Relaxed point defects in YPr2Pt2 (C2/m)

Each is one defect in a periodic cell, named by the atoms that it adds and removes. Nearby atoms may have rearranged, and its site needn't be the most stable one. Unless it was free, the lattice is the bulk crystal's, which may come from another functional.

One interstitial H atom (HPr8Pt8Y4, net moment 1.2 μB), relaxed in r2SCAN with the lattice free:
21
Lattice="7.0039 -1.9366 -0.0122 -0.004 7.7316 0.0105 4.2857 1.944 9.9075" pbc="T T T"
Y 5.145 1.92 0.022
Y 5.153 5.806 0.032
Pt 7.032 0.004 1.322
Pt 7.04 3.861 1.42
Pt 2.915 1.915 2.002
Pt 2.932 5.825 2.009
Pr 4.837 0.001 3.238
Pr 4.747 3.862 3.202
Pr 8.06 1.915 3.522
Pr 8.069 5.829 3.526
H 7.022 0.003 4.442
Pr 3.149 5.807 6.344
Pr 3.199 1.938 6.392
Pr 6.503 3.881 6.672
Pr 6.496 7.742 6.689
Pt 8.356 1.938 7.865
Pt 8.356 5.809 7.872
Pt 4.247 3.894 8.44
Pt 4.216 7.732 8.503
Y 6.125 1.946 9.856
Y 6.131 5.819 9.87
